Relaxed structures from a DFT study of SiMe3F adsorbed on bare α-Al2O3(0001)

They can include metastable forms and reference structures, such as a clean host or a free molecule. Learned potentials proposed many of the starting structures, and made any amorphous part.

A slab (Al56C3FH9O84Si), relaxed in r2SCAN+rVV10 with the first 35 atoms held:
154
Lattice="12.5758 0 0 -6.2879 10.891 0 0 0 28" pbc="T T F"
Al 0.001 0 5
Al 8.085 1.556 5
Al 3.594 3.112 5
Al -0.897 4.668 5
Al 7.187 6.224 5
Al 2.696 7.78 5
Al -1.796 9.335 5
O 11.002 0.59 5.137
O 1.299 1.069 5.137
O 3.871 1.453 5.137
O 6.511 2.146 5.137
O 9.383 2.625 5.137
O -0.621 3.009 5.137
O 2.019 3.702 5.137
O 4.892 4.181 5.137
O 7.464 4.565 5.137
O -2.472 5.258 5.137
O 0.401 5.737 5.137
O 2.972 6.121 5.137
O 5.612 6.814 5.137
O -4.091 7.293 5.137
O -1.519 7.677 5.137
O 1.121 8.369 5.137
O 3.994 8.848 5.137
O 6.565 9.233 5.137
O -3.37 9.925 5.137
O -0.498 10.404 5.137
O 2.074 10.789 5.137
Al 5.391 1.038 6.002
Al 0.899 2.594 6.002
Al 8.984 4.149 6.002
Al 4.492 5.705 6.002
Al 0.001 7.261 6.002
Al -4.49 8.817 6.002
Al 3.594 10.373 6.002
Al 2.696 0.521 6.284
Al 10.782 2.075 6.284
Al 6.288 3.631 6.284
Al 1.797 5.185 6.285
Al -2.694 6.742 6.284
Al 5.391 8.298 6.284
Al 0.898 9.854 6.284
O 4.278 0.06 7.283
O 6.794 0.56 7.285
O 9.592 0.934 7.284
O -0.218 1.616 7.279
O 2.302 2.115 7.278
O 5.103 2.49 7.282
O 7.868 3.174 7.283
O 10.38 3.674 7.277
O 0.611 4.046 7.278
O 3.383 4.734 7.277
O 5.896 5.23 7.282
O 8.694 5.603 7.283
O -1.114 6.284 7.283
O 1.402 6.785 7.282
O 4.204 7.161 7.285
O 6.972 7.841 7.282
O -3.088 8.339 7.283
O -0.287 8.713 7.282
O 2.482 9.397 7.284
O 4.997 9.897 7.283
O -4.776 10.264 7.277
Al 0.009 0.003 8.173
Al 8.085 1.56 8.18
Al 3.59 3.116 8.175
Al -0.898 4.661 8.175
Al 7.186 6.225 8.179
Al 2.693 7.778 8.18
Al -1.795 9.334 8.179
Al 5.387 1.039 8.581
Al 0.9 2.595 8.607
Al 8.984 4.151 8.579
Al 4.492 5.705 8.582
Al 0 7.256 8.581
Al -4.489 8.818 8.579
Al 3.597 10.374 8.571
O 8.385 0.1 9.492
O 11.167 0.474 9.486
O 1.112 0.958 9.456
O 3.884 1.659 9.479
O 6.683 2.029 9.481
O 9.198 2.537 9.485
O -0.625 3.224 9.456
O 2.209 3.598 9.455
O 4.71 4.092 9.481
O 7.478 4.771 9.484
O -2.307 5.142 9.485
O 0.215 5.643 9.479
O 2.986 6.329 9.482
O 5.785 6.701 9.481
O 8.3 7.204 9.483
O -1.505 7.882 9.48
O 1.292 8.252 9.479
O 3.81 8.768 9.491
O 6.582 9.435 9.482
O -3.201 9.81 9.486
O -0.683 10.313 9.482
Al 2.683 0.537 10.48
Al 10.803 2.084 10.475
Al 6.28 3.631 10.478
Al 1.791 5.164 10.48
Al -2.689 6.738 10.478
Al 5.396 8.302 10.479
Al 0.894 9.85 10.48
Al 0.013 0.024 10.753
Al 8.087 1.561 10.763
Al 3.572 3.108 10.758
Al -0.88 4.651 10.758
Al 7.185 6.225 10.762
Al 2.69 7.768 10.762
Al -1.799 9.339 10.761
O 6.965 0.449 11.623
O 9.613 1.146 11.626
O -0.378 1.545 11.611
O 2.447 2.011 11.605
O 5.104 2.699 11.621
O 7.682 3.081 11.626
O -2.014 3.558 11.63
O 0.631 4.223 11.605
O 3.192 4.634 11.629
O 6.067 5.116 11.626
O 8.706 5.814 11.625
O -1.295 6.18 11.623
O 1.573 6.661 11.625
O 4.216 7.367 11.624
O 6.785 7.749 11.627
O -2.91 8.224 11.625
O -0.279 8.917 11.624
O 2.288 9.296 11.62
O 5.18 9.794 11.623
Al 3.591 10.367 11.636
O -4.768 10.48 11.63
O -2.201 10.863 11.626
Al 5.387 1.041 11.734
Al 8.984 4.153 11.703
Al 4.49 5.704 11.737
Al -0.001 7.256 11.737
Al -4.487 8.818 11.705
Al 0.905 2.596 12.05
H 10.419 1.979 13.709
H 6.098 10.455 13.781
F 0.825 2.528 13.899
C 10.726 2.23 14.727
H -4.986 10.611 14.722
C -6.064 10.792 14.734
H 10.631 3.31 14.859
Si -0.12 1.686 15.038
H 10.045 1.742 15.431
H 6.077 10.188 15.536
C 0.596 2.31 16.625
H 1.654 2.055 16.71
H 0.499 3.395 16.701
H 0.076 1.869 17.478

A slab (Al56C3FH9O84Si), relaxed in r2SCAN+rVV10 with the first 35 atoms held:
154
Lattice="12.5758 0 0 -6.2879 10.891 0 0 0 28" pbc="T T F"
Al 0.001 0 5
Al 8.085 1.556 5
Al 3.594 3.112 5
Al -0.897 4.668 5
Al 7.187 6.224 5
Al 2.696 7.78 5
Al -1.796 9.335 5
O 11.002 0.59 5.137
O 1.299 1.069 5.137
O 3.871 1.453 5.137
O 6.511 2.146 5.137
O 9.383 2.625 5.137
O -0.621 3.009 5.137
O 2.019 3.702 5.137
O 4.892 4.181 5.137
O 7.464 4.565 5.137
O -2.472 5.258 5.137
O 0.401 5.737 5.137
O 2.972 6.121 5.137
O 5.612 6.814 5.137
O -4.091 7.293 5.137
O -1.519 7.677 5.137
O 1.121 8.369 5.137
O 3.994 8.848 5.137
O 6.565 9.233 5.137
O -3.37 9.925 5.137
O -0.498 10.404 5.137
O 2.074 10.789 5.137
Al 5.391 1.038 6.002
Al 0.899 2.594 6.002
Al 8.984 4.149 6.002
Al 4.492 5.705 6.002
Al 0.001 7.261 6.002
Al -4.49 8.817 6.002
Al 3.594 10.373 6.002
Al 2.694 0.52 6.284
Al 10.782 2.075 6.284
Al 6.289 3.631 6.283
Al 1.796 5.185 6.284
Al -2.694 6.742 6.284
Al 5.391 8.299 6.284
Al 0.899 9.854 6.284
O 4.277 0.062 7.283
O 6.791 0.562 7.283
O 9.592 0.934 7.282
O -0.216 1.618 7.278
O 2.302 2.115 7.278
O 5.101 2.493 7.284
O 7.868 3.173 7.283
O 10.38 3.674 7.277
O 0.612 4.048 7.279
O 3.383 4.734 7.277
O 5.895 5.23 7.283
O 8.695 5.602 7.281
O -1.112 6.285 7.283
O 1.405 6.785 7.285
O 4.204 7.158 7.284
O 6.971 7.838 7.284
O -3.087 8.338 7.284
O -0.287 8.713 7.284
O 2.479 9.397 7.282
O 4.996 9.896 7.282
O -4.777 10.263 7.277
Al 0.006 0.003 8.175
Al 8.085 1.557 8.178
Al 3.587 3.115 8.173
Al -0.898 4.661 8.175
Al 7.19 6.222 8.179
Al 2.697 7.783 8.179
Al -1.797 9.336 8.179
Al 5.387 1.04 8.579
Al 0.897 2.592 8.607
Al 8.986 4.148 8.581
Al 4.493 5.705 8.572
Al 0.001 7.257 8.578
Al -4.491 8.817 8.582
Al 3.597 10.376 8.581
O 8.375 0.104 9.48
O 11.174 0.477 9.478
O 1.114 0.957 9.456
O 3.884 1.66 9.48
O 6.679 2.031 9.483
O 9.198 2.534 9.483
O -0.625 3.225 9.456
O 2.209 3.598 9.453
O 4.708 4.101 9.49
O 7.478 4.771 9.48
O -2.303 5.143 9.482
O 0.218 5.647 9.481
O 2.993 6.321 9.492
O 5.778 6.695 9.489
O 8.3 7.2 9.482
O -1.502 7.881 9.484
O 1.292 8.251 9.485
O 3.807 8.758 9.479
O 6.58 9.434 9.482
O -3.2 9.81 9.484
O -0.684 10.317 9.484
Al 2.678 0.535 10.481
Al 10.801 2.078 10.48
Al 6.288 3.63 10.478
Al 1.788 5.162 10.474
Al -2.69 6.736 10.479
Al 5.393 8.308 10.479
Al 0.9 9.857 10.479
Al 0.007 0.021 10.757
Al 8.093 1.557 10.76
Al 3.567 3.105 10.752
Al -0.883 4.649 10.758
Al 7.192 6.223 10.763
Al 2.695 7.779 10.762
Al -1.802 9.341 10.761
O 6.969 0.449 11.623
O 9.611 1.143 11.625
O -0.383 1.542 11.606
O 2.443 2.013 11.604
O 5.1 2.699 11.621
O 7.683 3.078 11.625
O -2.012 3.557 11.632
O 0.633 4.221 11.604
O 3.191 4.63 11.638
O 6.074 5.111 11.623
Al 4.496 5.707 11.641
O 8.71 5.807 11.627
O -1.293 6.18 11.623
O 1.576 6.663 11.626
O 4.216 7.371 11.623
O 6.787 7.747 11.624
O -2.914 8.224 11.625
O -0.278 8.924 11.622
O 2.297 9.305 11.624
O 5.176 9.791 11.621
O -4.769 10.48 11.632
O -2.204 10.865 11.627
Al 5.39 1.039 11.71
Al 8.987 4.146 11.73
Al -0.002 7.261 11.707
Al -4.491 8.819 11.728
Al 3.598 10.375 11.74
Al 0.891 2.587 12.047
H 1.911 5.439 13.71
H 4.017 3.102 13.781
F 0.947 2.634 13.898
H 3.607 1.654 14.708
C 3.623 2.747 14.736
C 1.687 5.195 14.753
H 0.655 5.488 14.959
Si 1.931 3.397 15.058
H 2.342 5.789 15.397
H 4.308 3.056 15.531
C 1.189 2.782 16.636
H 1.261 1.695 16.711
H 0.137 3.062 16.714
H 1.712 3.211 17.495

A slab (Al56C3FH9O84Si), relaxed in r2SCAN+rVV10 with the first 35 atoms held:
154
Lattice="12.5758 0 0 -6.2879 10.891 0 0 0 28" pbc="T T F"
Al 0.001 0 5
Al 8.085 1.556 5
Al 3.594 3.112 5
Al -0.897 4.668 5
Al 7.187 6.224 5
Al 2.696 7.78 5
Al -1.796 9.335 5
O 11.002 0.59 5.137
O 1.299 1.069 5.137
O 3.871 1.453 5.137
O 6.511 2.146 5.137
O 9.383 2.625 5.137
O -0.621 3.009 5.137
O 2.019 3.702 5.137
O 4.892 4.181 5.137
O 7.464 4.565 5.137
O -2.472 5.258 5.137
O 0.401 5.737 5.137
O 2.972 6.121 5.137
O 5.612 6.814 5.137
O -4.091 7.293 5.137
O -1.519 7.677 5.137
O 1.121 8.369 5.137
O 3.994 8.848 5.137
O 6.565 9.233 5.137
O -3.37 9.925 5.137
O -0.498 10.404 5.137
O 2.074 10.789 5.137
Al 5.391 1.038 6.002
Al 0.899 2.594 6.002
Al 8.984 4.149 6.002
Al 4.492 5.705 6.002
Al 0.001 7.261 6.002
Al -4.49 8.817 6.002
Al 3.594 10.373 6.002
Al 2.695 0.521 6.284
Al 10.782 2.075 6.284
Al 6.288 3.631 6.284
Al 1.796 5.185 6.285
Al -2.694 6.741 6.284
Al 5.391 8.298 6.283
Al 0.899 9.854 6.283
O 4.277 0.059 7.285
O 6.792 0.561 7.284
O 9.593 0.934 7.283
O -0.216 1.618 7.278
O 2.302 2.115 7.279
O 5.102 2.49 7.282
O 7.868 3.174 7.284
O 10.379 3.675 7.277
O 0.611 4.047 7.278
O 3.382 4.734 7.277
O 5.895 5.229 7.281
O 8.693 5.604 7.284
O -1.113 6.285 7.282
O 1.403 6.786 7.282
O 4.205 7.16 7.283
O 6.972 7.84 7.283
O -3.088 8.339 7.284
O -0.286 8.714 7.283
O 2.482 9.398 7.283
O 4.999 9.896 7.284
O -4.777 10.263 7.277
Al 0.007 0.006 8.173
Al 8.086 1.557 8.179
Al 3.589 3.116 8.175
Al -0.898 4.663 8.175
Al 7.184 6.222 8.179
Al 2.696 7.779 8.178
Al -1.794 9.333 8.179
Al 5.387 1.04 8.578
Al 0.899 2.596 8.607
Al 8.984 4.15 8.582
Al 4.49 5.704 8.581
Al 0.002 7.257 8.581
Al -4.49 8.816 8.572
Al 3.598 10.374 8.579
O 8.379 0.103 9.483
O 11.175 0.475 9.48
O 1.114 0.957 9.453
O 3.884 1.657 9.48
O 6.679 2.029 9.484
O 9.198 2.535 9.484
O -0.625 3.225 9.456
O 2.208 3.597 9.456
O 4.709 4.092 9.482
O 7.476 4.772 9.482
O -2.305 5.144 9.482
O 0.216 5.645 9.478
O 2.987 6.327 9.484
O 5.783 6.698 9.48
O 8.3 7.209 9.489
O -1.504 7.884 9.478
O 1.294 8.255 9.48
O 3.811 8.761 9.483
O 6.589 9.432 9.491
O -3.208 9.807 9.491
O -0.685 10.316 9.485
Al 2.68 0.54 10.473
Al 10.803 2.082 10.481
Al 6.281 3.631 10.479
Al 1.79 5.167 10.48
Al -2.686 6.735 10.479
Al 5.391 8.3 10.479
Al 0.902 9.852 10.478
Al 0.008 0.027 10.752
Al 8.093 1.559 10.761
Al 3.57 3.11 10.758
Al -0.882 4.652 10.757
Al 7.184 6.219 10.763
Al 2.693 7.773 10.76
Al -1.795 9.337 10.761
O 6.97 0.447 11.622
O 9.614 1.145 11.626
O -0.375 1.547 11.604
O 2.442 2.01 11.603
O 5.101 2.699 11.623
O 7.682 3.08 11.624
O -2.012 3.559 11.631
O 0.629 4.23 11.606
O 3.189 4.633 11.632
O 6.065 5.113 11.627
O 8.706 5.809 11.624
O -1.294 6.182 11.621
O 1.576 6.665 11.625
O 4.215 7.367 11.625
O 6.781 7.744 11.624
O -2.909 8.223 11.623
Al -4.49 8.813 11.641
O -0.275 8.919 11.624
O 2.296 9.301 11.623
O 5.179 9.794 11.623
O -4.769 10.482 11.638
O -2.202 10.864 11.624
Al 5.393 1.04 11.705
Al 8.986 4.149 11.729
Al 4.488 5.704 11.729
Al 0.001 7.256 11.74
Al 3.596 10.373 11.712
Al 0.897 2.604 12.047
H 2.948 0.329 13.703
H 6.173 10.541 13.789
F 0.914 2.534 13.898
C 2.871 0.708 14.725
C 12.386 0.109 14.777
H 11.414 0.604 14.848
H 3.6 1.515 14.845
Si 1.169 1.319 15.062
H -3.15 10.797 15.419
H 6.129 10.207 15.529
C 1 2.272 16.638
H 0.007 2.717 16.727
H 1.741 3.071 16.698
H 1.149 1.614 17.498

A slab (Al56C3FH9O84Si), relaxed in r2SCAN+rVV10 with the first 35 atoms held:
154
Lattice="12.5758 0 0 -6.2879 10.891 0 0 0 28" pbc="T T F"
Al 0.001 0 5
Al 8.085 1.556 5
Al 3.594 3.112 5
Al -0.897 4.668 5
Al 7.187 6.224 5
Al 2.696 7.78 5
Al -1.796 9.335 5
O 11.002 0.59 5.137
O 1.299 1.069 5.137
O 3.871 1.453 5.137
O 6.511 2.146 5.137
O 9.383 2.625 5.137
O -0.621 3.009 5.137
O 2.019 3.702 5.137
O 4.892 4.181 5.137
O 7.464 4.565 5.137
O -2.472 5.258 5.137
O 0.401 5.737 5.137
O 2.972 6.121 5.137
O 5.612 6.814 5.137
O -4.091 7.293 5.137
O -1.519 7.677 5.137
O 1.121 8.369 5.137
O 3.994 8.848 5.137
O 6.565 9.233 5.137
O -3.37 9.925 5.137
O -0.498 10.404 5.137
O 2.074 10.789 5.137
Al 5.391 1.038 6.002
Al 0.899 2.594 6.002
Al 8.984 4.149 6.002
Al 4.492 5.705 6.002
Al 0.001 7.261 6.002
Al -4.49 8.817 6.002
Al 3.594 10.373 6.002
Al 2.696 0.518 6.284
Al 10.78 2.075 6.284
Al 6.289 3.631 6.284
Al 1.797 5.188 6.283
Al -2.693 6.742 6.285
Al 5.391 8.298 6.283
Al 0.898 9.853 6.284
O 4.277 0.061 7.283
O 6.794 0.561 7.284
O 9.594 0.935 7.284
O -0.215 1.616 7.283
O 2.302 2.116 7.282
O 5.104 2.488 7.281
O 7.87 3.174 7.284
O 10.386 3.672 7.284
O 0.611 4.041 7.278
O 3.379 4.728 7.281
O 5.894 5.229 7.282
O 8.694 5.601 7.284
O -1.115 6.285 7.28
O 1.401 6.783 7.277
O 4.205 7.16 7.281
O 6.972 7.842 7.282
O -3.093 8.341 7.279
O -0.287 8.714 7.28
O 2.484 9.4 7.277
O 4.996 9.897 7.282
O -4.779 10.27 7.282
Al 0.002 -0.001 8.179
Al 8.086 1.558 8.18
Al 3.596 3.112 8.175
Al -0.894 4.67 8.175
Al 7.186 6.226 8.178
Al 2.691 7.78 8.168
Al -1.796 9.33 8.176
Al 5.391 1.034 8.581
Al 0.899 2.593 8.58
Al 8.985 4.152 8.583
Al 4.492 5.706 8.586
Al 0 7.262 8.601
Al -4.489 8.816 8.582
Al 3.594 10.373 8.577
O 8.38 0.099 9.49
O 11.171 0.474 9.484
O 1.113 0.977 9.481
O 3.885 1.657 9.481
O 6.682 2.029 9.484
O 9.197 2.535 9.481
O -0.604 3.213 9.486
O 2.189 3.587 9.481
O 4.707 4.084 9.475
O 7.475 4.771 9.484
O -2.3 5.145 9.482
O 0.214 5.629 9.461
O 2.981 6.33 9.466
O 5.789 6.701 9.476
O 8.301 7.203 9.484
O -1.519 7.89 9.464
O 1.306 8.266 9.459
O 3.81 8.764 9.484
O 6.579 9.439 9.48
O -3.201 9.811 9.482
O -0.681 10.311 9.482
Al 2.698 0.515 10.478
Al 10.781 2.08 10.48
Al 6.285 3.634 10.478
Al 1.791 5.198 10.463
Al -2.682 6.746 10.479
Al 5.39 8.294 10.473
Al 0.893 9.837 10.477
Al 2.683 7.774 10.742
Al 0.002 -0.001 10.762
Al 8.082 1.555 10.762
Al 3.593 3.116 10.754
Al -0.892 4.683 10.757
Al 7.186 6.224 10.761
Al -1.787 9.322 10.757
O 6.965 0.44 11.627
O 9.604 1.145 11.624
O -0.4 1.524 11.624
O 2.476 2.005 11.621
O 5.111 2.698 11.624
O 7.683 3.082 11.625
O -2.012 3.567 11.624
O 0.624 4.261 11.638
O 3.192 4.64 11.615
O 6.06 5.12 11.629
O 8.709 5.811 11.625
O -1.283 6.206 11.618
O 1.561 6.673 11.593
O 4.209 7.362 11.612
O 6.784 7.747 11.627
O -2.912 8.226 11.631
O -0.272 8.898 11.615
O 2.292 9.29 11.64
O 5.169 9.779 11.623
O -4.767 10.476 11.625
O -2.193 10.851 11.622
Al 5.389 1.036 11.732
Al 0.898 2.596 11.726
Al 8.985 4.15 11.74
Al -4.49 8.815 11.735
Al 3.591 10.371 11.693
Al 4.487 5.707 11.808
Al 0.005 7.258 11.972
H 0.248 6.239 13.801
H 0.775 8.031 13.756
H 2.987 5.347 13.989
H 3.655 7.005 13.983
C 0.4 7.182 14.349
C 3.281 6.194 14.619
H -0.53 7.472 14.837
H 4.074 5.882 15.301
Si 1.799 6.803 15.549
H 2.488 9.119 16.008
F 1.264 5.616 16.485
C 2.158 8.272 16.614
H 1.273 8.584 17.172
H 2.948 8.05 17.333

A slab (Al56C3FH9O84Si), relaxed in r2SCAN+rVV10 with the first 35 atoms held:
154
Lattice="12.5758 0 0 -6.2879 10.891 0 0 0 28" pbc="T T F"
Al 0.001 0 5
Al 8.085 1.556 5
Al 3.594 3.112 5
Al -0.897 4.668 5
Al 7.187 6.224 5
Al 2.696 7.78 5
Al -1.796 9.335 5
O 11.002 0.59 5.137
O 1.299 1.069 5.137
O 3.871 1.453 5.137
O 6.511 2.146 5.137
O 9.383 2.625 5.137
O -0.621 3.009 5.137
O 2.019 3.702 5.137
O 4.892 4.181 5.137
O 7.464 4.565 5.137
O -2.472 5.258 5.137
O 0.401 5.737 5.137
O 2.972 6.121 5.137
O 5.612 6.814 5.137
O -4.091 7.293 5.137
O -1.519 7.677 5.137
O 1.121 8.369 5.137
O 3.994 8.848 5.137
O 6.565 9.233 5.137
O -3.37 9.925 5.137
O -0.498 10.404 5.137
O 2.074 10.789 5.137
Al 5.391 1.038 6.002
Al 0.899 2.594 6.002
Al 8.984 4.149 6.002
Al 4.492 5.705 6.002
Al 0.001 7.261 6.002
Al -4.49 8.817 6.002
Al 3.594 10.373 6.002
Al 2.695 0.522 6.281
Al 10.781 2.076 6.286
Al 6.289 3.629 6.286
Al 1.796 5.187 6.285
Al -2.693 6.739 6.279
Al 5.389 8.299 6.281
Al 0.901 9.856 6.283
O 4.274 0.065 7.288
O 6.793 0.563 7.279
O 9.595 0.937 7.284
O -0.211 1.618 7.282
O 2.301 2.122 7.282
O 5.095 2.487 7.294
O 7.869 3.177 7.279
O 10.381 3.678 7.272
O 0.621 4.049 7.287
O 3.372 4.734 7.288
O 5.889 5.228 7.282
O 8.693 5.602 7.28
O -1.11 6.285 7.279
O 1.408 6.789 7.283
O 4.205 7.16 7.284
O 6.969 7.834 7.281
O -3.087 8.329 7.268
O -0.28 8.709 7.273
O 2.483 9.402 7.283
O 4.998 9.896 7.28
O -4.778 10.262 7.274
Al 0.004 -0.001 8.168
Al 8.082 1.564 8.179
Al 3.584 3.12 8.177
Al -0.899 4.667 8.171
Al 7.184 6.21 8.179
Al 2.699 7.788 8.181
Al -1.782 9.322 8.154
Al 5.394 1.04 8.604
Al 0.891 2.606 8.622
Al 8.987 4.152 8.583
Al 4.486 5.711 8.583
Al 0.013 7.258 8.584
Al -4.502 8.788 8.556
Al 3.598 10.387 8.584
O -0.634 3.24 9.44
O -3.189 9.766 9.42
O 8.377 0.115 9.483
O 11.194 0.487 9.47
O 1.153 0.971 9.458
O 3.822 1.672 9.499
O 6.691 2.041 9.463
O 9.202 2.544 9.485
O 2.201 3.559 9.534
O 4.698 4.092 9.474
O 7.472 4.773 9.477
O -2.303 5.154 9.478
O 0.226 5.651 9.474
O 2.988 6.333 9.493
O 5.781 6.704 9.487
O 8.3 7.197 9.477
O -1.495 7.881 9.476
O 1.298 8.266 9.485
O 3.817 8.773 9.481
O 6.598 9.445 9.479
O -0.678 10.296 9.453
Al 2.717 0.415 10.3
Al 10.812 2.096 10.473
Al 6.279 3.622 10.468
Al 1.784 5.177 10.506
Al -2.687 6.744 10.474
Al 5.401 8.328 10.475
Al 0.9 9.878 10.482
Al -0.876 4.667 10.746
Al -1.769 9.342 10.738
Al 0.03 0.069 10.758
Al 8.082 1.564 10.764
Al 3.574 3.136 10.772
Al 7.191 6.227 10.762
Al 2.695 7.796 10.763
O 4.079 0.02 11.506
O 6.944 0.467 11.623
O 9.619 1.157 11.619
O -0.336 1.592 11.564
O 5.096 2.681 11.571
O 7.681 3.089 11.627
O -2.001 3.573 11.634
O 0.631 4.245 11.59
O 3.209 4.664 11.63
O 6.067 5.118 11.623
O 8.711 5.815 11.623
O -1.293 6.2 11.616
O 1.581 6.688 11.636
O 4.224 7.403 11.627
O 6.795 7.764 11.62
O -2.911 8.254 11.605
O -0.274 8.937 11.636
O 2.307 9.329 11.622
O 5.206 9.824 11.623
O -4.713 10.523 11.576
Al 8.991 4.152 11.741
Al 4.503 5.743 11.711
Al -4.489 8.844 11.708
Al 3.617 10.39 11.747
Al 0.002 7.271 11.753
Al 5.384 1.04 11.98
O 2.485 2.171 12.182
Al 0.652 2.73 12.417
F 4.702 1.254 13.674
Si 3.079 1.88 13.705
H -3.441 10.423 14.239
H 1.255 0.316 14.306
C 0.21 2.843 14.337
H 4.446 3.793 14.271
H -0.256 3.83 14.448
H 2.729 4.217 14.415
H -0.573 2.103 14.532
C 2.309 0.43 14.552
C 3.468 3.443 14.612
H 0.929 2.758 15.152
H 2.405 0.525 15.636
H 3.525 3.272 15.689
